Relaxed structures: TaTc on amorphous ZrO2

The learned potential PET-MAD made the oxide and the electrode by melting and quenching. DFT then relaxed the atoms toward forces of 0.1 eV/Å.

A periodic stack of oxide and electrode (O84Ta38Tc37Zr42), relaxed in r2SCAN:
201
Lattice="10.5 0 0 0 10.5 0 0 0 25.9188" pbc="T T T"
Zr 1.938 2.682 0.017
Zr 2.015 8.358 0.043
O 0.408 9.489 0.094
Zr 9.582 0.507 0.326
Zr 9.697 5.977 0.523
Zr 7.346 3.152 0.635
O 3.179 4.297 0.662
O 0.566 4.201 0.957
O 0.962 6.824 0.965
O 3.633 6.852 0.964
O 3.2 1.421 1.131
O 5.718 9.913 1.149
O 6.225 7.364 1.434
O 0.647 1.618 1.457
O 2.956 9.379 1.491
O 5.861 4.569 1.571
O 5.916 1.945 1.708
O 8.604 4.566 1.722
O 8.471 9.693 1.724
O 8.504 1.826 1.99
Zr 2.25 5.516 2.014
O 9.018 7.045 2.164
Zr 4.474 8.251 2.436
Zr 10.199 3.121 2.51
Zr 6.992 0.276 2.69
Zr 2.151 0.552 2.707
Zr 7.205 6.102 2.737
Zr 5.219 3.251 3.201
O 3.645 4.634 3.329
O 0.978 4.455 3.402
O 2.869 7.202 3.434
O 0.721 9.558 3.368
Zr 9.403 8.604 3.505
O 3.54 1.964 3.66
O 5.434 6.822 3.729
O 5.75 9.378 3.685
O 0.897 1.914 4.003
O 6.804 4.365 3.957
O 3.242 9.885 4.041
O 6.123 1.559 4.288
O 7.846 7.367 4.323
O 8.269 10.174 4.323
Zr 2.302 3.484 4.822
O 0.091 7.475 4.895
Zr 1.878 8.454 4.943
Zr 4.44 0.586 5.142
Zr 4.14 5.9 5.08
O 8.774 2.554 5.409
Zr 6.295 8.054 5.393
O 4.359 3.853 5.48
O 2.206 5.596 5.458
O 4.123 7.939 5.796
Zr 7.586 0.963 6.036
Zr 0.117 1.607 6.047
Zr 7.354 4.255 5.999
O 6.042 5.984 6.032
O 6.053 10.037 6.083
O 2.929 1.816 6.158
O 0.734 3.611 6.168
O 1.435 10.122 6.175
O 8.884 5.46 6.421
Zr 0.402 5.798 6.392
O 6.285 2.564 6.736
O 9.257 0.28 6.924
Ta 4.249 3.168 7.513
Ta 2.675 0.512 7.768
Ta 3.94 8.213 7.808
Tc 1.377 8.627 7.837
Tc 5.184 0.009 7.97
Tc 5.855 5.826 8.108
Ta 8.443 5.761 8.494
Tc 2.995 5.867 8.611
Tc 0.064 0.919 8.667
Ta 6.836 2.688 8.759
Tc 8.028 0.381 8.95
Tc 9.338 3.289 8.852
Ta 1.609 3.414 8.941
Ta 6.716 8.031 8.998
Tc 0.431 6.16 9.127
Ta 9.803 8.655 9.524
Tc 4.541 4.164 9.908
Tc 4.059 1.803 9.963
Tc 2.172 8.384 10.167
Ta 4.526 9.757 10.348
Ta 1.638 0.549 10.53
Ta 7.129 4.596 10.819
Ta 4.962 6.931 10.81
Ta 9.17 1.7 10.886
Tc 8.477 7.024 10.932
Tc 7.566 9.549 11.027
Ta 10.227 4.417 11.091
Ta 2.502 5.7 11.062
Tc 6.198 1.585 11.242
Tc 2.03 2.962 11.659
Tc 0.397 7.126 11.854
Ta 0.16 9.675 12.415
Ta 4.664 3.994 12.461
Ta 3.369 0.765 12.599
Tc 2.907 8.62 12.598
Ta 5.784 9.099 12.84
Tc 8.164 0.449 13.089
Ta 7.826 3.354 13.244
Tc 9.32 5.476 13.211
Ta 6.735 6.181 13.235
Ta 0.223 1.935 13.405
Ta 1.655 4.777 13.444
Tc 8.719 8.239 13.36
Ta 5.742 1.557 13.854
Ta 3.933 6.728 13.975
Ta 0.926 7.517 14.577
Tc 1.759 10.064 14.823
Ta 2.994 2.183 14.874
Tc 4.3 9.824 14.963
Ta 5.327 4.23 15.219
Ta 7.023 9.872 15.27
Ta 9.801 10.284 15.311
Ta 10.252 4.146 15.413
Tc 8.128 2.147 15.461
Tc 8.873 7.29 15.529
Tc 6.115 7.37 15.504
Tc 7.77 4.98 15.653
Ta 2.362 5.193 16.141
Tc 5.255 1.334 16.425
Tc 0.842 1.888 16.485
Tc 3.233 8.136 16.574
Tc 4.636 5.859 17.169
Ta 2.906 0.171 17.36
Ta 0.468 8.693 17.422
Tc 8.272 8.746 17.443
Ta 3.662 3.099 17.483
Tc 6.404 3.561 17.547
Tc 9.952 6.023 17.466
Ta 5.569 8.916 17.597
Ta 7.6 0.925 17.728
Tc 7.178 6.488 17.847
Ta 8.938 3.629 17.971
Tc 1.154 3.768 18.101
Tc 10.124 0.52 18.247
Tc 2.01 6.724 18.203
O 4.81 4.335 18.782
O 0.101 7.279 19.125
O 3.309 0.42 19.44
O 6.694 1.045 19.476
O 5.487 9.092 19.607
O 6.247 6.363 19.709
Zr 1.749 1.772 20.018
Zr 3.199 4.854 20.009
O 2.977 6.893 20.015
O 8.946 3.591 20.07
O 1.308 3.902 20.162
O 10.382 0.701 20.274
Zr 3.519 8.845 20.295
Zr 10.28 5.394 20.388
Zr 7.142 4.712 20.468
Zr 8.383 1.552 20.598
Zr 0.016 8.82 20.635
O 3.607 2.728 20.752
Zr 6.761 7.922 20.838
O 8.534 9.081 20.918
Zr 5.16 1.151 20.973
O 6.685 2.889 21.261
O 8.454 6.126 21.302
O 1.826 9.461 21.364
O 0.557 6.941 21.661
O 4.818 7.756 21.726
O 6.929 0.364 21.882
O 4.192 10.152 21.928
O 2.856 5.003 22.107
O 1.605 1.8 22.235
O 0.067 4.416 22.213
O 6.331 5.322 22.408
O 9.201 1.411 22.576
O 4.91 2.103 22.782
Zr 3.145 3.113 22.89
O 10.281 9.434 22.882
O 7.353 8.047 23.019
Zr 8.296 9.918 22.964
Zr 1.392 0.053 23.236
Zr 1.294 5.833 23.185
O 8.295 3.943 23.267
Zr 6.277 3.479 23.377
Zr 4.302 8.487 23.499
Zr 10.021 2.959 23.564
Zr 7.969 6.052 23.573
O 1.526 3.82 24.21
O 4.483 4.31 24.184
O 2.561 7.166 24.206
O 10.023 5.785 24.403
O 2.766 9.654 24.422
O 5.462 9.831 24.549
O 3.254 1.843 24.622
O 0.542 1.314 24.713
O 5.4 7.263 24.795
O 8.175 10.112 25.014
O 6.222 2.172 25.114
O 6.886 4.812 25.127
O 8.209 7.114 25.443
O 8.996 2.53 25.486
Zr 4.784 0.911 25.735
Zr 6.799 8.588 25.733
Zr 4.876 5.462 25.78

A periodic stack of oxide and electrode (O84Ta38Tc37Zr42), relaxed in r2SCAN:
201
Lattice="10.5 0 0 0 10.5 0 0 0 26.1831" pbc="T T T"
Zr 6.995 5.134 0.123
Zr 0.919 10.099 0.132
Zr 8.579 1.303 0.15
Zr 4.137 10.446 0.287
Zr 4.079 3.205 0.386
O 7.661 3.104 0.683
O 0.162 4.913 0.675
O 8.025 9.769 0.65
O 0.101 1.516 0.924
O 6.068 6.766 1.109
Zr 10.016 6.657 1.241
O 5.386 9.194 1.171
O 2.257 3 1.425
O 2.39 0.075 1.592
O 5.031 4.292 1.746
O 4.679 1.325 1.788
O 8.401 5.181 2.033
O 2.824 7.679 1.998
O 0.124 9.44 2.054
O 8.377 1.218 2.258
Zr 4.739 7.673 2.418
O 8.504 7.683 2.521
Zr 8.547 9.695 2.671
Zr 1.266 1.92 2.779
Zr 8.207 3.205 2.753
Zr 1.86 9.08 3.095
O 10.194 2.983 3.277
O 0.203 6.503 3.375
Zr 5.118 0.811 3.696
Zr 4.319 4.264 3.657
O 3.966 9.318 3.713
O 6.698 9.987 3.677
O 6.178 2.561 3.833
O 5.337 6.32 3.761
O 2.7 5.321 3.857
O 3.218 2.5 4.047
Zr 8.773 6.158 3.97
O 1.417 0.415 4.266
O 7.814 4.407 4.391
O 9.314 9.728 4.643
O 1.638 8.302 5.005
Zr 1.473 6.113 5.151
O 7.782 7.374 5.282
O 5.079 4.426 5.559
O 4.121 0.614 5.721
Zr 7.515 9.571 5.69
Zr 6.832 3.178 5.836
O 9.881 5.627 5.791
Zr 5.797 6.453 5.781
Zr 3.582 9.036 5.921
O 6.598 1.018 5.972
O 1.584 4.071 6.025
O 3.682 6.899 6.007
O 5.656 8.632 6.019
Zr 2.59 2.141 6.109
Zr 0.327 10.068 6.062
O 8.691 2.585 6.305
O 0.69 1.59 6.692
O 7.214 5.276 6.763
Zr 10.176 3.724 6.947
O 2.15 9.817 7.118
O 10.12 8.177 7.155
Ta 8.492 6.781 7.282
Ta 5.184 1.01 7.55
Tc 4.606 3.65 7.575
Tc 7.951 0.948 7.656
Tc 2.143 4.899 7.943
Ta 3.807 6.706 8.044
Ta 6.145 8.729 8.154
Ta 9.262 9.399 8.597
Tc 6.446 5.815 8.668
Ta 0.367 6.729 8.675
Tc 0.381 1.045 8.756
Ta 2.906 9.519 8.999
Tc 3.203 2.208 9.142
Ta 6.323 3.042 9.342
Tc 8.944 4.886 9.43
Tc 9.063 2.308 9.65
Tc 7.097 0.1 9.941
Ta 1.163 3.886 9.896
Tc 4.14 4.916 9.905
Tc 8.164 7.69 10.284
Ta 5.276 7.661 10.426
Tc 4.792 0.453 10.54
Ta 2.339 6.708 10.545
Ta 0.592 8.781 10.843
Ta 1.705 1.163 11.169
Tc 6.695 4.886 11.193
Ta 9.314 0.142 11.505
Ta 4.206 2.917 11.498
Ta 9.916 6.122 11.603
Tc 9.861 3.39 11.738
Tc 3.335 9.187 11.654
Ta 7.106 1.964 11.888
Ta 6.743 9.23 12.318
Ta 4.369 6.316 12.529
Ta 2.1 4.305 12.666
Tc 7.372 6.61 12.956
Tc 1.633 7.237 13.164
Tc 9.279 8.495 13.185
Ta 1.018 9.906 13.513
Tc 2.892 1.663 13.596
Tc 0.324 2.215 13.571
Ta 8.332 4.132 13.596
Ta 5.263 0.875 13.656
Ta 5.503 3.986 13.675
Ta 3.876 8.704 14.116
Ta 8.732 0.804 14.182
Tc 0.329 5.346 14.156
Tc 5.776 6.913 14.885
Ta 3.224 5.861 15.144
Ta 8.842 6.575 15.309
Tc 6.734 2.085 15.379
Ta 6.797 9.34 15.389
Tc 1.832 3.531 15.548
Tc 9.667 9.181 15.739
Tc 6.961 4.705 15.827
Tc 4.034 0.046 15.94
Ta 4.188 2.893 15.912
Ta 9.585 3.243 15.874
Ta 1.238 0.986 16.032
Ta 1.663 8.322 16.1
Tc 0.49 5.645 16.771
Ta 4.439 8.093 16.84
Tc 8.48 0.476 16.888
Tc 5.221 5.589 17.438
Ta 7.366 7.609 17.514
Tc 10.025 7.745 17.654
Ta 5.638 0.658 17.759
Tc 2.899 1.872 17.949
Tc 0.549 3.052 17.943
Ta 2.817 4.961 17.89
Ta 8.676 5.074 17.94
Tc 8.078 2.51 18.022
Tc 5.66 3.264 18.122
Tc 2.704 9.832 18.227
Tc 0.439 10.148 18.226
O 5.552 7.414 18.553
O 2.42 3.626 19.391
O 2.487 6.258 19.41
O 8.012 8.199 19.582
Zr 8.006 10.223 19.667
O 5.893 10.483 19.709
O 9.061 5.568 19.778
O 8.298 1.919 20.034
Zr 4.164 7.121 20.034
O 5.209 2.873 20.077
Zr 0.688 5.303 20.097
O 2.979 8.939 20.087
O 10.085 10.464 20.187
Zr 10.329 2.124 20.264
O 0.168 7.291 20.712
Zr 4.146 0.093 20.857
Zr 7.01 3.323 20.858
Zr 0.934 9.105 20.966
O 2.957 1.678 21.19
Zr 3.651 3.731 21.199
O 4.784 5.618 21.174
Zr 8.529 6.892 21.203
O 10.229 3.861 21.35
O 7.616 5.047 21.744
O 2.114 5.129 21.678
O 4.609 8.71 21.947
O 7.804 10.251 21.851
O 6.793 7.421 22.181
O 0.295 1.463 22.425
O 5.564 3.62 22.471
O 2.39 9.932 22.498
O 5.281 0.76 22.627
O 7.984 2.436 22.577
O 10.112 9.186 22.642
O 9.402 6.362 23.043
Zr 6.351 9.356 22.952
O 3.02 3.285 23.124
Zr 6.013 5.691 23.113
Zr 2.144 1.44 23.167
Zr 9.098 0.587 23.255
Zr 9.216 4.088 23.278
O 4.025 6.461 23.623
Zr 2.286 5.305 23.706
O 1.571 7.329 23.698
Zr 3.301 8.396 23.708
Zr 6.038 2.311 23.962
O 0.51 4.45 24.148
Zr 9.824 7.914 24.249
O 7.908 8.774 24.215
O 7.582 4.529 24.322
O 7.395 0.919 24.603
O 5.202 9.155 24.728
O 9.559 2.518 24.817
O 6.274 6.593 24.858
O 9.917 10.369 25
O 1.828 1.437 25.134
O 4.627 1.526 25.316
O 5.454 3.953 25.253
O 2.668 9.411 25.393
O 2.697 4.305 25.502
Zr 0.843 3.306 25.924
O 8.525 6.772 25.991
Zr 6.8 8.255 25.994
O 0.327 8.027 26.052

A periodic stack of oxide and electrode (O84Ta38Tc37Zr42), relaxed in r2SCAN:
201
Lattice="10.5 0 0 0 10.5 0 0 0 26.303" pbc="T T T"
O 3.869 2.971 0.144
Zr 6.538 6.011 0.146
Zr 3.621 8.154 0.125
Zr 8.165 9.167 0.115
Zr 1.103 5.418 0.212
O 8.955 4.273 0.323
O 0.51 0.67 0.399
Zr 7.695 2.455 0.398
Zr 1.942 2.137 0.696
O 8.413 0.564 0.777
O 4.714 6.522 0.812
O 5.89 1.421 0.922
O 6.494 4.102 1.242
O 2.101 7.141 1.279
O 7.919 6.514 1.53
O 6.652 8.955 1.488
O 1.666 4.016 1.616
O 10.424 5.986 1.84
O 3.49 1.121 1.943
Zr 4.819 3.206 1.939
O 9.314 8.928 1.938
Zr 9.944 0.515 2.234
O 4.015 8.804 2.225
O 8.686 2.521 2.344
Zr 8.844 4.768 2.302
Zr 5.394 10.444 2.409
O 1.094 1.822 2.722
Zr 0.516 7.717 2.74
Zr 3.928 6.786 2.882
O 1.064 9.699 2.875
O 3.752 4.675 2.954
Zr 7.598 8.002 3.106
O 6.005 6.636 3.157
O 5.65 2.08 3.347
Zr 2.49 0.438 3.726
Zr 1.727 3.747 3.688
O 6.936 9.865 3.76
O 10.169 3.977 3.899
O 2.021 7.017 3.933
O 7.536 4.425 3.958
O 9.422 7.285 4.027
O 9.582 0.823 4.293
O 4.385 0.069 4.362
O 2.972 2.338 4.433
Zr 8.677 2.632 4.525
O 4.354 6.733 4.95
Zr 6.186 5.689 4.988
O 7.107 7.713 5.214
Zr 4.948 2.097 5.307
O 7.019 1.462 5.524
O 1.966 4.598 5.529
O 5.04 4.121 5.647
O 1.675 10.473 5.661
Zr 2.577 6.487 5.871
Zr 6.912 9.746 5.857
Zr 9.02 7.144 6.225
O 8.969 9.308 6.186
Zr 10.331 0.349 6.405
O 7.706 5.55 6.423
O 0.549 6.822 6.446
O 9.58 2.372 6.459
O 3.868 1.459 6.966
O 5.233 9.545 6.953
Tc 7.547 2.326 7.364
O 2.901 7.847 7.401
Zr 3.053 10.023 7.38
Tc 3.938 4.202 7.493
Tc 1.04 4.752 7.492
Ta 7.459 4.772 8.228
Ta 0.91 7.377 8.434
Tc 8.626 8.836 8.363
Tc 2.309 2.187 8.53
Ta 5.104 2.081 8.626
Ta 10.082 2.841 8.595
Tc 7.813 0.749 8.934
Ta 5.878 9.403 8.851
Ta 3.933 7.26 9.116
Ta 0.241 10.087 9.349
Tc 5.032 4.849 9.39
Tc 9.669 5.267 9.553
Ta 2.108 4.473 9.744
Tc 3.684 10.447 9.951
Tc 7.469 3.438 10.371
Ta 6.709 6.911 10.394
Ta 9.682 7.624 10.721
Ta 1.645 1.544 10.854
Ta 2.116 8.516 10.892
Tc 4.132 2.719 10.955
Tc 7.965 9.484 10.988
Ta 9.187 1.289 11.155
Ta 6.084 0.776 11.28
Ta 10.367 3.698 11.589
Tc 5.069 8.607 11.584
Tc 1.222 5.987 11.652
Ta 3.923 5.97 11.671
Tc 5.893 4.31 12.182
Ta 8.424 5.595 12.439
Ta 0.208 9.895 12.513
Tc 3.297 0.369 12.646
Tc 8.091 2.814 12.954
Ta 2.616 3.347 12.995
Tc 7.993 8.251 13.083
Tc 3.048 8.042 13.225
Ta 0.202 7.417 13.517
Ta 5.391 2.185 13.633
Tc 0.556 1.7 13.673
Ta 5.874 6.733 13.713
Ta 8.057 0.325 13.859
Ta 5.157 9.842 14.006
Tc 10.284 4.704 14.1
Ta 2.584 5.812 14.301
Tc 7.288 4.3 14.783
Ta 2.154 9.61 15
Tc 8.631 6.755 15.102
Tc 3.345 1.646 15.196
Tc 9.847 9.342 15.236
Ta 9.329 2.474 15.523
Tc 4.173 7.525 15.579
Ta 4.497 4.076 15.734
Tc 6.537 1.265 15.807
Ta 1.49 3.817 15.861
Ta 6.912 8.812 15.921
Ta 0.934 6.929 16.183
Ta 6.515 5.99 16.579
Ta 1.127 1.111 16.651
Tc 9.382 5.05 16.728
Tc 4.47 10.021 16.713
Ta 8.716 0.254 17.232
Tc 3.293 5.732 17.306
Tc 4.77 1.868 17.417
Ta 7.4 3.387 17.362
Ta 8.919 7.687 17.782
Tc 0.507 9.139 17.764
Tc 2.958 8.343 17.89
Tc 5.356 7.646 18.028
Ta 10.495 3.225 18.258
Ta 2.812 3.244 18.424
Tc 0.937 5.721 18.436
Tc 3.045 0.134 18.876
O 7.999 0.697 19.025
Tc 0.957 0.92 19.288
O 3.433 4.95 19.331
O 4.579 2.768 19.395
O 7.111 3.199 19.412
Zr 5.473 4.782 19.39
O 8.347 7.74 19.685
Zr 6.061 1.249 19.828
O 5.805 6.843 19.91
O 10.239 2.756 20.258
O 0.944 6.555 20.285
Zr 8.676 9.72 20.35
O 4.255 0.2 20.511
Zr 1.45 8.497 20.607
Zr 4.939 8.609 20.634
O 6.596 9.873 20.664
O 9.168 5.173 20.809
O 0.141 10.178 20.92
Zr 8.279 3.404 21.09
Zr 0.683 4.658 21.115
O 6.527 4.827 21.394
Zr 7.599 6.705 21.365
O 8.572 1.277 21.635
O 3.242 8.105 21.7
O 5.654 2.199 21.761
Zr 0.422 1.53 22.048
O 2.124 2.913 22.038
O 8.658 8.451 22.139
Zr 3.682 1.312 22.167
O 6.04 7.814 22.316
O 10.198 3.528 22.748
O 1.701 5.497 22.67
O 0.869 8.037 22.806
O 1.97 0.421 22.925
O 7.762 3.313 23.023
O 8.505 6.04 23.138
Zr 5.748 3.807 23.274
O 4.226 5.12 23.28
O 4.78 0.029 23.453
Zr 2.703 7.137 23.485
O 10.035 0.582 23.682
Zr 8.061 1.268 23.651
Zr 9.656 7.626 23.729
O 4.046 2.596 23.806
Zr 2.549 4.052 23.885
Zr 5.84 8.854 24.032
Zr 9.036 4.403 24.414
O 4.449 7.546 24.592
O 7.416 10.101 24.612
O 6.393 2.146 24.777
Zr 1.046 10.28 24.825
O 6.873 4.795 24.865
O 10.252 5.992 25.004
O 2.166 8.578 25.029
O 8.921 2.396 25.08
O 2.521 5.824 25.145
O 7.192 7.654 25.31
O 9.907 8.878 25.321
O 2.631 0.906 25.444
Zr 4.679 1.207 25.446
O 1.255 3.529 25.427
O 4.846 9.73 25.998

A periodic stack of oxide and electrode (O84Ta38Tc37Zr42), relaxed in r2SCAN:
201
Lattice="10.5 0 0 0 10.5 0 0 0 26.5222" pbc="T T T"
O 2.938 0.086 0.448
Zr 10.202 3.628 0.43
Zr 7.323 5.209 0.39
Zr 3.949 6.789 0.401
Zr 9.011 8.721 0.397
O 8.924 1.791 0.698
O 1.446 2.332 0.668
O 5.115 8.541 0.659
O 2.216 7.765 0.849
O 1.012 4.918 0.951
Zr 6.871 1.805 1.14
O 0.277 10.032 1.092
O 5.516 5.767 1.267
O 7.562 7.423 1.27
O 10.067 7.46 1.574
O 3.556 3.436 1.729
O 6.647 3.701 1.83
O 5.609 0.403 1.893
O 8.799 4.932 1.898
O 8.196 9.834 1.883
Zr 2.214 9.462 2.07
Zr 1.241 6.355 2.284
Zr 6.27 8.946 2.364
Zr 9.778 0.797 2.531
O 3.477 6.327 2.478
O 10.239 2.826 2.627
Zr 4.821 4.568 2.773
Zr 1.934 2.694 2.886
O 1.471 0.639 3.061
Zr 8.603 6.844 3.087
O 7.855 1.65 3.179
O 4.099 9.235 3.184
Zr 8.159 3.711 3.521
O 1.85 4.619 3.515
O 1.776 8.115 3.498
O 6.541 7.469 3.711
O 10.441 6.26 3.884
O 3.848 2.311 4.034
O 6.165 3.662 4.162
Zr 4.535 0.439 4.402
Zr 3.491 7.258 4.43
O 6.498 10.023 4.38
O 8.085 5.413 4.536
O 8.879 8.231 4.535
O 9.777 0.496 4.568
O 4.29 5.309 4.655
O 1.222 2.559 4.942
Zr 7.937 0.985 5.315
Zr 1.421 4.572 5.484
O 3.018 0.042 5.568
O 1.994 6.585 5.615
O 8.54 2.985 5.653
Zr 4.898 3.578 5.726
Zr 10.322 7.339 5.72
O 4.821 8.173 5.662
Zr 6.94 8.292 5.675
Zr 1.059 0.674 5.785
O 5.724 1.572 5.91
O 0.672 9.109 6.246
O 10.269 5.272 6.335
O 8 9.867 6.531
O 3.003 3.824 6.557
O 8.314 7.052 6.725
O 6.132 4.785 6.8
Zr 8.273 4.859 6.775
Tc 4.189 9.195 7.325
Tc 9.302 2.276 7.647
Ta 5.573 0.877 7.828
Ta 1.232 8.919 8.167
Ta 2.547 3.108 8.354
Ta 8.387 10.391 8.473
Tc 0.824 1.194 8.683
Ta 5.534 4.673 8.728
Tc 8.714 7.669 8.729
Tc 5.94 8.918 8.91
Ta 3.556 7.483 9.101
Tc 0.671 6.669 9.265
Ta 7.625 2.788 9.441
Tc 4.652 2.444 9.524
Ta 0.105 4.053 9.542
Ta 3.075 0.185 9.578
Ta 8.215 5.609 9.957
Tc 5.936 6.688 10.07
Tc 3.114 4.987 10.164
Tc 10.452 9.382 10.263
Tc 6.497 0.624 10.419
Ta 9.73 1.482 10.808
Ta 7.714 8.585 11.148
Ta 1.942 2.662 11.238
Tc 2.196 7.92 11.159
Ta 4.742 9.161 11.294
Tc 9.776 7.046 11.544
Ta 5.927 4.021 11.738
Tc 9.248 4.042 11.722
Ta 4.386 1.385 12.035
Tc 1.555 0.224 12.095
Ta 1.292 5.452 12.051
Ta 4.262 6.459 12.069
Tc 7.485 2.041 12.43
Tc 7.336 6.237 12.608
Tc 9.324 10.278 12.632
Tc 3.535 4.02 13.114
Ta 6.507 10.32 13.199
Ta 0.803 8.291 13.278
Tc 10.186 2.444 13.57
Tc 5.814 7.872 13.741
Ta 3.494 9.349 13.756
Tc 9.762 5.603 13.882
Ta 2.378 1.869 14.026
Ta 7.618 4.072 14.081
Tc 2.716 6.696 14.2
Ta 8.574 8.48 14.172
Ta 5.42 2.228 14.531
Tc 5.273 5.276 14.609
Ta 1.417 4.459 14.903
Ta 0.437 10.454 15.042
Ta 8.33 1.189 15.169
Ta 7.469 6.551 15.874
Ta 0.094 6.873 15.916
Ta 6.391 9.604 15.864
Ta 3.483 0.396 16.057
Tc 2.08 8.632 16.145
Tc 4.569 7.745 16.163
Ta 9.332 4.001 16.32
Tc 1.078 2.153 16.404
Ta 3.68 3.54 16.502
Tc 6.64 3.556 16.525
Tc 2.752 6.096 16.851
Ta 9.011 9.02 17.043
Tc 5.701 1.343 17.288
Tc 5.51 5.632 17.264
Tc 9.433 1.346 17.492
Ta 1.069 4.522 17.848
Tc 1.226 10.407 17.809
Ta 4.623 9.474 18.109
Tc 3.101 1.745 18.154
Tc 6.614 7.904 18.24
Tc 7.491 0.098 18.332
Ta 9.088 6.264 18.313
Tc 0.717 7.553 18.445
O 0.875 9.58 19.681
O 1.216 3.989 19.84
O 8.306 5.378 20.021
O 2.09 7.068 19.979
O 4.121 9.219 20.054
O 3.605 1.867 20.223
Zr 3.205 3.801 20.219
O 6.057 7.325 20.27
Zr 9.832 0.357 20.446
O 4.54 5.303 20.387
O 7.775 10.49 20.431
Zr 2.535 0.128 20.476
O 8.95 2.286 20.646
Zr 9.842 4.144 20.59
Zr 3.881 7.196 20.841
Zr 6.161 9.324 21.015
Zr 6.614 5.506 21.162
Zr 0.736 7.636 21.459
O 1.031 1.27 21.567
O 6.317 3.581 21.611
O 9.821 9.112 21.622
O 10.449 5.811 21.669
O 5.615 0.551 21.814
Zr 7.183 1.73 21.752
O 2.208 9.195 21.938
O 2.686 3.804 22.242
O 4.768 8.347 22.383
O 2.591 6.823 22.561
O 7.294 8.399 22.603
O 10.009 3.563 22.667
O 5.353 5.891 22.89
O 7.894 5.363 22.952
O 8.604 0.545 23.053
Zr 1.242 2.685 23.152
Zr 9.023 9.045 23.536
O 10.343 7.456 23.617
O 7.071 2.33 23.68
Zr 9.88 5.439 23.721
Zr 3.121 8.716 23.667
Zr 3.202 5.29 23.878
Zr 6.366 4.195 23.972
Zr 6.06 7.641 24.081
O 1.29 4.657 24.238
O 4.459 3.733 24.345
O 4.891 9.466 24.588
O 2.367 1.891 24.725
O 1.752 9.71 24.658
O 3.907 7.144 24.801
Zr 8.39 1.466 24.953
O 10.327 2.256 25.064
O 7.869 8.205 25.122
O 6.354 5.916 25.266
O 9.615 10.134 25.32
O 9.26 5.085 25.697
Zr 1.049 0.584 25.865
O 7.314 3.385 25.878
O 6.96 0.449 26.022
O 3.261 5.08 26.033
Zr 3.324 3.05 26.195
Zr 4.878 10.444 26.32
O 4.975 2.006 26.471
